Relaxed structures from a DFT study of N on Si's site at the quadruple Shockley stacking fault (4,4) on (0001) in SiC (P63mc); 4H polytype

They can include metastable forms, forms that only their symmetry keeps from distorting, and reference structures, such as a clean host or a free molecule. Many lattices were held, and may come from another functional. Learned potentials proposed many of the starting structures, and made any amorphous part.

A periodic cell with the fault and a point defect at one site (144 C, 1 N and 143 Si atoms, charge +1), relaxed in r2SCAN:
288
Lattice="9.2277 -5.3276 0 0 10.6552 0 0 0 30.1986" pbc="T T T"
Si 4.615 -2.665 0.004
Si 7.691 -2.665 0.004
Si 0.001 -0.001 0.004
Si 3.076 -0.001 0.004
Si 6.152 -0.001 0.002
Si 1.538 2.663 0.004
Si 4.614 2.663 0.004
Si 7.69 2.664 0.004
Si 0.001 5.327 0.004
Si 3.076 5.327 0.002
Si 6.153 5.327 0.004
Si 1.538 7.991 0.004
C 4.615 -2.664 1.895
C 7.691 -2.664 1.895
C 0.001 -0.001 1.895
C 3.076 -0.001 1.895
C 6.152 -0.001 1.894
C 1.538 2.663 1.895
C 4.614 2.663 1.895
C 7.69 2.664 1.895
C 0.001 5.327 1.895
C 3.076 5.327 1.894
C 6.153 5.327 1.895
C 1.539 7.991 1.895
Si 6.152 -3.552 2.523
Si 1.538 -0.888 2.523
Si 4.615 -0.889 2.522
Si 7.69 -0.888 2.522
Si 0.001 1.775 2.523
Si 3.076 1.775 2.523
Si 6.152 1.775 2.522
Si 1.538 4.439 2.522
Si 4.614 4.439 2.522
Si 7.69 4.439 2.523
Si 0.001 7.103 2.523
Si 3.077 7.103 2.522
C 6.152 -3.552 4.409
C 1.538 -0.889 4.409
C 4.614 -0.888 4.409
C 7.69 -0.888 4.409
C 0 1.775 4.409
C 3.076 1.775 4.409
C 6.152 1.775 4.409
C 1.538 4.439 4.409
C 4.614 4.439 4.409
C 7.69 4.439 4.409
C 0 7.103 4.409
C 3.076 7.103 4.409
Si 7.69 -4.44 5.041
Si 3.077 -1.777 5.041
Si 6.152 -1.776 5.041
Si 1.538 0.887 5.041
Si 4.614 0.887 5.041
Si 7.69 0.887 5.041
Si 0 3.551 5.041
Si 3.076 3.551 5.041
Si 6.152 3.551 5.041
Si 1.539 6.215 5.041
Si 4.614 6.215 5.041
Si 0 8.879 5.041
C 7.69 -4.44 6.936
C 3.077 -1.777 6.937
C 6.152 -1.776 6.936
C 1.538 0.887 6.936
C 4.614 0.887 6.936
C 7.69 0.887 6.936
C 0 3.552 6.936
C 3.076 3.551 6.936
C 6.152 3.551 6.936
C 1.538 6.215 6.936
C 4.614 6.215 6.936
C 0 8.879 6.936
Si 6.152 -3.552 7.56
Si 1.538 -0.889 7.559
Si 4.615 -0.889 7.56
Si 7.69 -0.888 7.56
Si 0 1.775 7.559
Si 3.076 1.775 7.56
Si 6.152 1.775 7.56
Si 1.538 4.439 7.56
Si 4.614 4.439 7.56
Si 7.69 4.439 7.559
Si 0 7.103 7.56
Si 3.076 7.103 7.56
C 6.152 -3.552 9.451
C 1.538 -0.889 9.451
C 4.615 -0.889 9.452
C 7.69 -0.888 9.452
C 0 1.775 9.451
C 3.076 1.775 9.451
C 6.152 1.775 9.452
C 1.538 4.44 9.452
C 4.614 4.439 9.452
C 7.69 4.439 9.451
C 0 7.103 9.451
C 3.077 7.102 9.452
Si 4.615 -2.665 10.076
Si 7.69 -2.664 10.074
Si 0 -0.001 10.073
Si 3.076 -0.001 10.075
Si 6.152 -0.001 10.078
Si 1.538 2.663 10.075
Si 4.613 2.663 10.076
Si 7.69 2.663 10.074
Si 0 5.328 10.076
Si 3.076 5.327 10.078
Si 6.152 5.327 10.075
Si 1.538 7.991 10.074
C 4.615 -2.665 11.97
C 7.69 -2.664 11.968
C 0 -0.001 11.967
C 3.076 -0.001 11.968
C 6.152 -0.001 11.975
C 1.538 2.663 11.968
C 4.613 2.662 11.97
C 7.69 2.663 11.968
C 0 5.328 11.97
C 3.076 5.327 11.976
C 6.152 5.327 11.968
C 1.539 7.991 11.968
Si 7.69 -4.44 12.586
Si 3.077 -1.777 12.589
Si 6.153 -1.779 12.594
Si 1.538 0.887 12.587
Si 4.612 0.887 12.594
Si 7.691 0.889 12.594
Si 3.075 3.549 12.594
Si 0 3.552 12.589
Si 6.151 3.551 12.589
Si 1.537 6.217 12.594
Si 4.616 6.215 12.594
Si 0 8.879 12.586
C 7.693 -4.442 14.481
C 3.078 -1.778 14.484
C 6.155 -1.781 14.492
C 1.536 0.886 14.481
C 4.609 0.887 14.492
C 7.692 0.892 14.492
C 3.073 3.547 14.492
C 0 3.553 14.484
C 6.15 3.55 14.484
C 1.536 6.22 14.492
C 4.62 6.214 14.492
C 0 8.882 14.481
Si 6.163 -3.559 15.119
Si 1.539 -0.889 15.101
Si 4.616 -0.892 15.111
Si 7.692 -0.885 15.111
Si 0 1.776 15.101
Si 3.065 1.769 15.119
Si 6.148 1.775 15.111
Si 1.537 4.442 15.111
Si 4.612 4.436 15.111
Si 7.689 4.438 15.101
Si 0 7.116 15.119
Si 3.08 7.102 15.111
C 6.177 -3.567 17.039
C 1.542 -0.891 17
C 4.62 -0.896 17.01
C 7.694 -0.88 17.01
C 0 1.78 17
C 3.052 1.761 17.038
C 6.143 1.774 17.01
C 1.535 4.448 17.01
C 4.609 4.432 17.01
C 7.686 4.437 17
C 0 7.131 17.039
C 3.085 7.101 17.01
Si 7.731 -4.464 17.635
Si 3.083 -1.781 17.624
Si 6.164 -1.78 17.629
Si 1.497 0.863 17.635
Si 4.605 0.879 17.629
Si 7.688 0.899 17.629
Si 3.065 3.547 17.629
Si 6.145 3.547 17.624
Si 0.001 3.559 17.624
Si 1.541 6.227 17.629
Si 4.623 6.207 17.629
Si 0 8.926 17.635
C 3.089 -1.784 19.514
C 6.179 -1.802 19.516
C 4.58 0.877 19.516
C 7.699 0.923 19.516
C 3.05 3.526 19.516
C 6.14 3.544 19.514
C 0 3.566 19.514
C 4.649 6.205 19.516
C 1.53 6.25 19.516
C 7.849 -4.532 19.577
C 1.379 0.795 19.577
C 0 9.063 19.577
Si 4.63 -2.673 20.145
N 0 -0.001 20.142
Si 6.152 -0.001 20.147
Si 4.599 2.654 20.145
Si 0.001 5.345 20.145
Si 3.076 5.327 20.147
Si 7.733 -2.677 20.159
Si 3.044 -0.031 20.159
Si 1.496 2.65 20.159
Si 7.68 2.706 20.16
Si 6.185 5.297 20.159
Si 1.548 8.034 20.159
C 0.001 -0.001 21.824
C 4.617 -2.666 22.025
C 7.689 -2.66 22.026
C 3.081 -0.002 22.026
C 6.152 -0.001 22.024
C 1.54 2.667 22.026
C 4.612 2.662 22.025
C 7.687 2.66 22.026
C 0.001 5.33 22.025
C 3.076 5.327 22.024
C 6.148 5.326 22.026
C 1.542 7.988 22.026
Si 1.544 -0.892 22.606
Si 0.001 1.781 22.606
Si 7.685 4.436 22.606
Si 6.152 -3.552 22.657
Si 4.619 -0.891 22.657
Si 7.691 -0.883 22.657
Si 3.077 1.776 22.657
Si 6.148 1.773 22.656
Si 1.538 4.444 22.657
Si 4.61 4.436 22.657
Si 0.001 7.102 22.657
Si 3.081 7.1 22.657
C 6.152 -3.552 24.533
C 1.52 -0.878 24.497
C 4.614 -0.887 24.533
C 7.69 -0.89 24.533
C 0.001 1.754 24.497
C 3.077 1.775 24.533
C 6.154 1.775 24.533
C 1.54 4.438 24.533
C 4.615 4.441 24.533
C 7.709 4.45 24.497
C 0.001 7.103 24.533
C 3.075 7.103 24.533
Si 7.691 -4.441 25.159
Si 3.071 -1.773 25.155
Si 6.151 -1.777 25.171
Si 1.538 0.887 25.159
Si 4.615 0.889 25.171
Si 7.691 0.886 25.171
Si 0.001 3.544 25.155
Si 3.078 3.551 25.171
Si 6.158 3.555 25.155
Si 1.538 6.214 25.171
Si 4.614 6.216 25.171
Si 0.001 8.88 25.159
C 7.692 -4.441 27.047
C 3.071 -1.773 27.045
C 1.537 0.887 27.047
C 0.001 3.544 27.045
C 6.158 3.555 27.045
C 0.001 8.88 27.047
C 6.151 -1.777 27.056
C 4.615 0.889 27.056
C 7.691 0.886 27.056
C 3.078 3.551 27.056
C 1.538 6.214 27.056
C 4.614 6.216 27.056
Si 6.153 -3.553 27.685
Si 1.536 -0.887 27.683
Si 4.612 -0.888 27.683
Si 7.691 -0.891 27.683
Si 0.001 1.773 27.683
Si 3.076 1.775 27.685
Si 6.154 1.777 27.683
Si 1.538 4.437 27.683
Si 4.617 4.44 27.683
Si 7.693 4.44 27.683
Si 0.001 7.104 27.685
Si 3.075 7.105 27.683
C 6.153 -3.553 29.567
C 1.538 -0.888 29.565
C 4.613 -0.889 29.566
C 7.691 -0.889 29.566
C 0.001 1.775 29.565
C 3.076 1.775 29.567
C 6.153 1.777 29.566
C 1.537 4.438 29.566
C 4.616 4.439 29.566
C 7.691 4.44 29.565
C 0.001 7.104 29.567
C 3.076 7.104 29.566

A periodic cell with the fault and a point defect at one site (144 C, 1 N and 143 Si atoms, charge +1), relaxed in r2SCAN:
288
Lattice="9.2277 -5.3276 0 0 10.6552 0 0 0 30.1986" pbc="T T T"
Si 4.611 -2.656 0.01
Si 7.698 -2.665 0.01
Si 3.076 0.042 0.017
Si 6.156 -0.002 0.014
Si 1.574 2.643 0.017
Si 4.578 2.643 0.017
Si 7.681 2.663 0.01
Si 0.005 5.321 0.01
Si 3.076 5.332 0.014
Si 6.147 5.321 0.01
Si 9.224 5.325 0.014
Si 1.541 7.999 0.01
C 7.728 -2.673 1.903
C 4.602 -2.625 1.903
C 6.167 -0.009 1.907
C 7.651 2.655 1.903
C 0.027 5.299 1.903
C 3.076 5.346 1.907
C 6.124 5.299 1.903
C 9.212 5.319 1.907
C 1.549 8.03 1.903
C 3.076 0.194 1.966
C 1.706 2.567 1.966
C 4.446 2.567 1.967
Si 6.152 -3.551 2.529
Si 7.706 -0.897 2.533
Si 1.527 -0.843 2.545
Si 4.624 -0.843 2.545
Si 0.033 1.745 2.545
Si 6.118 1.744 2.546
N 3.076 1.776 2.529
Si 1.582 4.427 2.546
Si 4.569 4.427 2.546
Si 7.674 4.431 2.533
Si 0 7.104 2.529
Si 3.076 7.122 2.533
C 3.076 1.776 4.212
C 6.151 -3.552 4.407
C 9.224 -3.553 4.411
C 4.617 -0.89 4.411
C 7.693 -0.89 4.41
C 6.155 1.775 4.411
C 1.537 4.444 4.411
C 4.614 4.444 4.411
C 7.686 4.438 4.41
C 0 7.104 4.407
C 3.075 7.108 4.41
C 1.535 9.765 4.411
Si 3.076 -1.776 5.046
Si 6.157 -1.778 5.047
Si 1.533 0.885 4.997
Si 4.618 0.885 4.997
Si 7.694 0.884 5.047
Si 9.222 3.55 5.047
Si -0.001 3.552 5.046
Si 3.076 3.558 4.997
Si 6.152 3.552 5.046
Si 1.539 6.222 5.047
Si 4.613 6.222 5.047
Si 7.685 6.212 5.047
C 7.69 -4.439 6.93
C 6.15 -1.775 6.93
C 9.225 -1.775 6.927
C 1.554 0.898 6.895
C 4.597 0.898 6.895
C 7.688 0.888 6.93
C 3.075 3.533 6.895
C 6.153 3.553 6.927
C 1.538 6.214 6.93
C 4.613 6.214 6.93
C 0.001 8.881 6.93
C 3.075 8.878 6.927
Si 1.541 -0.885 7.549
Si 4.61 -0.885 7.549
Si 0.004 1.778 7.549
Si 6.147 1.778 7.549
Si 1.538 4.435 7.549
Si 4.613 4.435 7.549
Si 6.151 -3.552 7.562
Si 7.688 -0.887 7.562
Si 3.076 1.776 7.552
Si 7.69 4.441 7.562
Si -0.001 7.104 7.562
Si 3.075 7.102 7.562
C 6.151 -3.552 9.441
C 1.537 -0.883 9.433
C 4.613 -0.884 9.432
C 7.69 -0.889 9.441
C 0.003 1.774 9.432
C 3.075 1.776 9.433
C 6.147 1.774 9.432
C 1.541 4.437 9.432
C 4.609 4.437 9.432
C 7.688 4.439 9.441
C -0.001 7.103 9.441
C 3.075 7.105 9.441
Si 4.613 -2.662 10.07
Si 7.691 -2.665 10.07
Si -0.001 0 10.071
Si 3.075 0.001 10.069
Si 6.151 0 10.071
Si 1.539 2.663 10.069
Si 4.612 2.663 10.069
Si 7.687 2.663 10.07
Si 0.002 5.327 10.07
Si 3.075 5.328 10.071
Si 6.149 5.327 10.07
Si 1.537 7.994 10.07
C 4.614 -2.662 11.954
C 7.691 -2.665 11.954
C 0 0 11.954
C 3.075 0 11.953
C 6.151 0 11.954
C 1.538 2.663 11.953
C 4.613 2.663 11.953
C 7.688 2.663 11.954
C 0.001 5.327 11.954
C 3.076 5.327 11.954
C 6.15 5.327 11.954
C 1.537 7.993 11.954
Si 3.075 -1.775 12.585
Si 6.152 -1.776 12.585
Si 1.538 0.888 12.585
Si 4.613 0.888 12.585
Si 7.69 0.887 12.585
Si 0.001 3.551 12.585
Si 3.076 3.551 12.585
Si 6.151 3.551 12.585
Si 9.227 3.551 12.585
Si 1.538 6.216 12.585
Si 4.613 6.216 12.585
Si 7.689 6.215 12.585
C 3.076 -1.776 14.47
C 6.152 -1.777 14.47
C 1.538 0.887 14.47
C 4.614 0.887 14.47
C 7.69 0.887 14.47
C 0 3.551 14.47
C 3.076 3.551 14.47
C 6.151 3.551 14.47
C 1.538 6.215 14.47
C 4.614 6.215 14.47
C 7.689 6.215 14.47
C -0.001 8.879 14.47
Si 6.152 -3.552 15.104
Si 1.538 -0.889 15.104
Si 4.614 -0.889 15.104
Si 7.69 -0.889 15.104
Si 0 1.775 15.104
Si 3.076 1.775 15.104
Si 6.152 1.775 15.104
Si 1.538 4.439 15.104
Si 4.614 4.439 15.104
Si 7.689 4.439 15.104
Si 0 7.103 15.104
Si 3.076 7.103 15.104
C 6.152 -3.552 16.997
C 1.538 -0.889 16.997
C 4.614 -0.889 16.997
C 7.69 -0.889 16.997
C 0 1.775 16.997
C 3.076 1.775 16.997
C 6.152 1.775 16.997
C 1.538 4.439 16.997
C 4.614 4.439 16.997
C 7.69 4.439 16.997
C 0 7.103 16.997
C 3.076 7.103 16.997
Si 7.69 -4.44 17.623
Si 3.076 -1.777 17.623
Si 6.152 -1.777 17.623
Si 1.538 0.887 17.623
Si 4.614 0.887 17.623
Si 7.69 0.887 17.623
Si 0 3.551 17.623
Si 3.076 3.551 17.622
Si 6.152 3.551 17.623
Si 1.538 6.215 17.623
Si 4.614 6.215 17.623
Si 0 8.879 17.623
C 7.69 -4.44 19.512
C 3.076 -1.777 19.512
C 6.152 -1.777 19.512
C 1.538 0.887 19.512
C 4.614 0.887 19.512
C 7.69 0.888 19.512
C 0 3.551 19.513
C 3.076 3.551 19.512
C 6.152 3.551 19.512
C 1.538 6.215 19.512
C 4.614 6.215 19.513
C 0.001 8.879 19.512
Si 4.614 -2.665 20.139
Si 7.69 -2.664 20.139
Si 0 -0.001 20.138
Si 3.076 -0.001 20.137
Si 6.152 -0.001 20.138
Si 1.538 2.663 20.138
Si 4.614 2.663 20.137
Si 7.69 2.663 20.139
Si 0 5.327 20.139
Si 3.076 5.327 20.138
Si 6.153 5.327 20.139
Si 1.538 7.991 20.139
C 4.614 -2.665 22.031
C 7.69 -2.664 22.031
C 0.001 0 22.03
C 3.076 -0.001 22.029
C 6.152 0 22.03
C 1.538 2.664 22.029
C 4.615 2.664 22.029
C 7.691 2.664 22.031
C 0 5.328 22.031
C 3.076 5.327 22.03
C 6.153 5.327 22.031
C 1.538 7.99 22.031
Si 6.152 -3.552 22.655
Si 1.539 -0.889 22.653
Si 4.614 -0.889 22.653
Si 7.69 -0.888 22.655
Si 0 1.776 22.653
Si 3.076 1.775 22.651
Si 6.153 1.776 22.652
Si 1.538 4.439 22.653
Si 4.615 4.439 22.653
Si 7.691 4.44 22.655
Si 0 7.103 22.655
Si 3.076 7.102 22.655
C 1.539 -0.889 24.546
C 4.614 -0.889 24.546
C 7.689 -0.888 24.55
C 0 1.776 24.546
C 3.076 1.776 24.544
C 6.152 1.776 24.546
C 1.538 4.439 24.546
C 4.615 4.439 24.546
C 7.691 4.44 24.55
C 3.076 7.102 24.55
C 6.152 -3.552 24.55
C 0 7.103 24.55
Si 7.691 -4.439 25.176
Si 3.076 -1.776 25.173
Si 6.15 -1.776 25.176
Si 1.537 0.887 25.168
Si 4.615 0.887 25.168
Si 7.689 0.889 25.176
Si 0 3.551 25.173
Si 3.076 3.553 25.168
Si 6.152 3.551 25.173
Si 1.538 6.214 25.176
Si 4.615 6.214 25.176
Si 0.002 8.879 25.176
C 7.693 -4.437 27.078
C 3.076 -1.776 27.074
C 6.148 -1.775 27.078
C 1.538 0.888 27.067
C 4.614 0.887 27.067
C 7.687 0.89 27.078
C 0 3.551 27.074
C 3.076 3.552 27.067
C 6.152 3.551 27.074
C 1.537 6.211 27.078
C 4.615 6.211 27.078
C 0.004 8.88 27.078
Si 6.152 -3.552 27.695
Si 1.543 -0.884 27.695
Si 4.609 -0.884 27.695
Si 7.689 -0.888 27.691
Si 0.006 1.778 27.695
Si 3.076 1.776 27.666
Si 6.146 1.778 27.695
Si 1.539 4.433 27.695
Si 4.613 4.433 27.695
Si 7.691 4.44 27.691
Si 0 7.103 27.695
Si 3.076 7.102 27.691
C 6.152 -3.552 29.59
C 1.547 -0.876 29.599
C 4.605 -0.876 29.599
C 7.691 -0.889 29.583
C 0.015 1.778 29.599
C 3.076 1.776 29.553
C 6.137 1.777 29.599
C 1.544 4.426 29.599
C 4.608 4.426 29.599
C 7.688 4.439 29.583
C 0 7.103 29.59
C 3.076 7.105 29.583

A periodic cell with the fault and a point defect at one site (144 C, 1 N and 143 Si atoms, charge +1), relaxed in r2SCAN:
288
Lattice="9.2277 -5.3276 0 0 10.6552 0 0 0 30.1986" pbc="T T T"
Si 4.598 -2.654 0.016
Si 7.676 -2.71 0.029
Si 3.043 0.036 0.029
Si 6.153 0 0.017
Si 1.553 2.617 0.029
Si 4.632 2.674 0.016
Si 7.738 2.675 0.028
Si 0.001 5.308 0.015
Si 3.077 5.328 0.017
Si 6.186 5.364 0.029
Si 1.491 8.002 0.029
C 0.001 0 1.709
C 4.612 -2.662 1.901
C 7.681 -2.664 1.901
C 3.082 0.008 1.901
C 6.153 0 1.899
C 1.548 2.664 1.901
C 4.618 2.666 1.901
C 7.695 2.655 1.901
C 0.001 5.324 1.901
C 3.077 5.328 1.899
C 6.148 5.336 1.901
C 1.534 7.983 1.901
Si 6.146 -3.548 2.538
Si 1.546 -0.892 2.475
Si 4.617 -0.887 2.529
Si 7.689 -0.886 2.529
Si 0.001 1.784 2.475
Si 3.083 1.78 2.538
Si 6.152 1.773 2.529
Si 1.541 4.442 2.529
Si 4.612 4.441 2.529
Si 7.684 4.436 2.474
Si 0.001 7.096 2.538
Si 3.077 7.101 2.529
C 6.15 -3.55 4.41
C 1.522 -0.878 4.367
C 4.613 -0.885 4.405
C 7.689 -0.891 4.405
C 0.001 1.756 4.367
C 3.079 1.777 4.41
C 6.156 1.775 4.405
C 1.54 4.437 4.405
C 4.616 4.442 4.405
C 7.708 4.45 4.367
C 0.001 7.1 4.41
C 3.074 7.103 4.405
Si 7.691 -4.44 5.03
Si 3.07 -1.772 5.028
Si 6.15 -1.775 5.046
Si 1.538 0.888 5.03
Si 4.616 0.89 5.046
Si 7.691 0.885 5.046
Si 0.001 3.545 5.028
Si 3.079 3.552 5.046
Si 6.159 3.555 5.028
Si 1.538 6.213 5.046
Si 4.613 6.217 5.046
Si 0.001 8.88 5.03
C 7.691 -4.441 6.919
C 3.07 -1.773 6.918
C 6.15 -1.776 6.93
C 1.537 0.887 6.919
C 4.616 0.889 6.93
C 7.691 0.886 6.93
C 0.001 3.545 6.918
C 3.078 3.552 6.93
C 6.158 3.555 6.918
C 1.538 6.214 6.93
C 4.613 6.217 6.93
C 0.001 8.881 6.919
Si 6.153 -3.552 7.557
Si 1.536 -0.887 7.555
Si 4.612 -0.887 7.557
Si 7.691 -0.891 7.557
Si 0 1.773 7.555
Si 3.076 1.776 7.557
Si 6.154 1.777 7.557
Si 1.538 4.437 7.557
Si 4.617 4.441 7.557
Si 7.692 4.441 7.555
Si 0 7.104 7.557
Si 3.074 7.105 7.557
C 6.153 -3.552 9.44
C 1.537 -0.887 9.439
C 4.613 -0.888 9.44
C 7.691 -0.889 9.44
C 0 1.775 9.439
C 3.075 1.776 9.44
C 6.152 1.777 9.44
C 1.537 4.439 9.44
C 4.615 4.439 9.44
C 7.691 4.44 9.438
C 0 7.105 9.44
C 3.076 7.105 9.44
Si 4.614 -2.664 10.072
Si 7.69 -2.664 10.072
Si 0 0 10.071
Si 3.075 0 10.072
Si 6.152 0 10.07
Si 1.538 2.663 10.072
Si 4.614 2.664 10.072
Si 7.69 2.665 10.072
Si 0 5.328 10.072
Si 3.076 5.328 10.07
Si 6.153 5.328 10.072
Si 1.538 7.992 10.072
C 4.614 -2.663 11.957
C 7.69 -2.663 11.957
C 0 0.001 11.957
C 3.075 0 11.957
C 6.152 0.001 11.956
C 1.538 2.664 11.957
C 4.613 2.664 11.957
C 7.69 2.665 11.957
C 0 5.328 11.957
C 3.076 5.328 11.956
C 6.152 5.328 11.957
C 1.538 7.992 11.957
Si 7.69 -4.439 12.586
Si 3.076 -1.775 12.586
Si 6.152 -1.775 12.586
Si 1.538 0.888 12.586
Si 4.614 0.888 12.586
Si 7.689 0.889 12.586
Si 0 3.552 12.586
Si 3.076 3.552 12.586
Si 6.152 3.552 12.586
Si 1.538 6.216 12.586
Si 4.614 6.216 12.586
Si 0 8.88 12.586
C 7.689 -4.439 14.473
C 3.076 -1.775 14.473
C 6.152 -1.775 14.473
C 1.538 0.889 14.473
C 4.614 0.889 14.473
C 7.69 0.889 14.473
C 0 3.553 14.473
C 3.076 3.553 14.473
C 6.152 3.553 14.473
C 1.538 6.217 14.473
C 4.614 6.216 14.473
C 0 8.88 14.473
Si 6.152 -3.551 15.105
Si 1.538 -0.887 15.105
Si 4.614 -0.887 15.105
Si 7.69 -0.887 15.105
Si 0 1.777 15.105
Si 3.076 1.777 15.105
Si 6.152 1.777 15.105
Si 1.538 4.441 15.105
Si 4.614 4.441 15.105
Si 7.69 4.441 15.105
Si 0 7.104 15.105
Si 3.076 7.104 15.105
C 6.152 -3.55 17
C 1.538 -0.887 17
C 4.614 -0.887 17
C 7.69 -0.887 17
C 0 1.777 17
C 3.076 1.777 17.001
C 6.152 1.777 17
C 1.538 4.441 17
C 4.614 4.441 17
C 7.69 4.441 17
C 0 7.104 17
C 3.076 7.105 17
Si 7.69 -4.438 17.623
Si 3.076 -1.775 17.623
Si 6.152 -1.774 17.624
Si 1.538 0.889 17.623
Si 4.614 0.889 17.624
Si 7.69 0.889 17.624
Si 0 3.553 17.623
Si 3.076 3.553 17.624
Si 6.152 3.553 17.623
Si 1.538 6.216 17.624
Si 4.614 6.217 17.624
Si 0 8.88 17.623
C 7.69 -4.439 19.514
C 3.076 -1.775 19.515
C 6.152 -1.774 19.516
C 1.539 0.889 19.514
C 4.615 0.889 19.516
C 7.69 0.888 19.516
C 0 3.552 19.515
C 3.077 3.553 19.516
C 6.152 3.553 19.515
C 1.538 6.216 19.516
C 4.614 6.217 19.516
C 0 8.88 19.514
Si 4.613 -2.662 20.14
Si 7.69 -2.663 20.138
Si 0 0.001 20.137
Si 3.077 0.001 20.138
Si 6.152 0.001 20.142
Si 1.539 2.665 20.138
Si 4.615 2.665 20.14
Si 7.69 2.664 20.138
Si 0 5.328 20.139
Si 3.076 5.329 20.142
Si 6.152 5.329 20.138
Si 1.538 7.992 20.138
C 4.613 -2.662 22.034
C 7.69 -2.663 22.032
C 0.001 0.001 22.03
C 3.077 0.001 22.032
C 6.152 0.001 22.039
C 1.539 2.665 22.032
C 4.616 2.665 22.034
C 7.691 2.664 22.032
C 0 5.327 22.034
C 3.076 5.329 22.039
C 6.152 5.329 22.032
C 1.538 7.992 22.032
Si 1.539 -0.887 22.65
Si 0.001 1.777 22.65
Si 7.69 4.441 22.65
Si 6.151 -3.55 22.653
Si 4.612 -0.887 22.657
Si 7.692 -0.889 22.657
Si 3.077 1.777 22.653
Si 6.153 1.779 22.657
Si 1.537 4.439 22.657
Si 4.617 4.44 22.657
Si 0 7.103 22.653
Si 3.075 7.107 22.657
C 6.15 -3.55 24.547
C 1.536 -0.886 24.544
C 0.001 1.774 24.544
C 3.078 1.778 24.548
C 7.693 4.442 24.544
C 0 7.102 24.547
C 4.609 -0.887 24.555
C 7.692 -0.892 24.555
C 6.155 1.781 24.555
C 1.537 4.436 24.555
C 4.62 4.441 24.555
C 3.073 7.108 24.555
Si 7.689 -4.438 25.164
Si 3.066 -1.769 25.182
Si 6.149 -1.775 25.175
Si 1.54 0.889 25.164
Si 4.617 0.892 25.175
Si 7.692 0.885 25.175
Si 0.001 3.54 25.182
Si 3.08 3.553 25.175
Si 6.163 3.559 25.182
Si 1.537 6.213 25.175
Si 4.612 6.219 25.175
Si 0 8.879 25.164
C 7.686 -4.437 27.063
C 3.053 -1.761 27.101
C 6.143 -1.774 27.074
C 1.543 0.891 27.063
C 4.621 0.896 27.073
C 7.694 0.879 27.073
C 0.001 3.524 27.101
C 3.086 3.554 27.073
C 6.176 3.566 27.101
C 1.535 6.207 27.073
C 4.608 6.223 27.073
C 0.001 8.875 27.063
Si 6.145 -3.547 27.686
Si 1.498 -0.865 27.696
Si 4.605 -0.879 27.693
Si 7.688 -0.9 27.693
Si 0.001 1.73 27.696
Si 3.084 1.781 27.686
Si 6.165 1.78 27.693
Si 1.541 4.428 27.693
Si 4.624 4.449 27.693
Si 7.731 4.463 27.696
Si 0.001 7.095 27.686
Si 3.065 7.108 27.693
C 6.137 -3.543 29.575
C 4.578 -0.876 29.58
C 7.699 -0.925 29.58
C 1.376 -0.794 29.637
C 0.001 1.589 29.636
C 3.092 1.785 29.575
C 6.181 1.802 29.58
C 1.53 4.402 29.58
C 4.652 4.451 29.58
C 7.853 4.534 29.636
C 0.001 7.086 29.575
C 3.048 7.13 29.58
N 0.001 0 30.192
